Relaxed point defects in Sr5Si2N6 (C2/m)

Each is one defect in a periodic cell, named by the atoms that it adds and removes. Nearby atoms may have rearranged, and its site needn't be the most stable one. Unless it was free, the lattice is the bulk crystal's, which may come from another functional.

One N vacancy (N29Si10Sr25, net moment 1 μB), relaxed in r2SCAN:
64
Lattice="-7.7008 0 6.5875 0 10.2905 0 -9.1857 -15.4357 -5.9213" pbc="T T T"
Si -8.257 -5.145 -5.163
N -10.061 -5.145 -5.029
N -7.605 -6.614 -4.449
N -7.605 -3.676 -4.449
N -10.914 -11.752 -4.19
N -10.914 -8.829 -4.19
Sr -9.099 -10.29 -3.267
Sr -6.033 -5.145 -3.107
Sr -6.296 -8.371 -2.869
Sr -6.296 -1.919 -2.869
Sr -9.689 -6.894 -2.831
Sr -9.689 -3.397 -2.831
Sr -12.864 -12.071 -2.508
Sr -12.864 -8.51 -2.508
Sr -13.556 -5.145 -2.142
N -4.874 -3.672 -1.387
N -4.874 3.672 -1.387
N -8.312 -8.836 -1.349
N -8.312 -1.454 -1.349
N -11.701 -6.6 -1.064
N -11.701 -3.69 -1.064
N -5.793 0 -0.726
N -2.447 5.145 -0.746
Si -7.653 0 -0.621
Si -4.26 5.145 -0.649
N -12.637 -10.29 -0.355
Si -14.472 -10.29 -0.337
Si -11.129 -5.145 -0.267
Sr -6.757 -2.944 0.17
Sr -6.757 2.944 0.17
Sr -3.345 -2.196 0.283
Sr -3.345 2.196 0.283
Sr -10.145 -8.288 0.423
Sr -10.145 -2.003 0.423
Sr -13.517 -7.446 0.572
Sr -13.517 -2.844 0.572
Si -2.423 5.145 1.036
Si -5.812 0 1.103
N -7.649 0 1.166
N -4.26 5.145 1.192
Si -9.346 -5.145 1.295
Si -12.655 -10.29 1.441
N -14.518 -10.29 1.495
N -11.186 -5.145 1.558
N -8.59 -3.685 1.89
N -5.199 -1.454 1.872
N -5.199 1.454 1.872
N -8.59 3.685 1.89
N -12.002 -8.843 2.172
N -12.002 -1.448 2.172
Sr -6.692 5.145 2.888
Sr -7.382 -1.776 3.291
Sr -7.382 1.776 3.291
Sr -10.527 -3.371 3.64
Sr -10.527 3.371 3.64
Sr -11.174 0 4.08
N -5.886 3.695 4.807
N -5.886 6.596 4.807
N -9.333 -1.454 5.002
N -9.333 1.454 5.002
N -6.798 0 5.508
Si -8.63 0 5.687
Sr -7.729 2.965 6.428
Sr -7.729 7.326 6.428
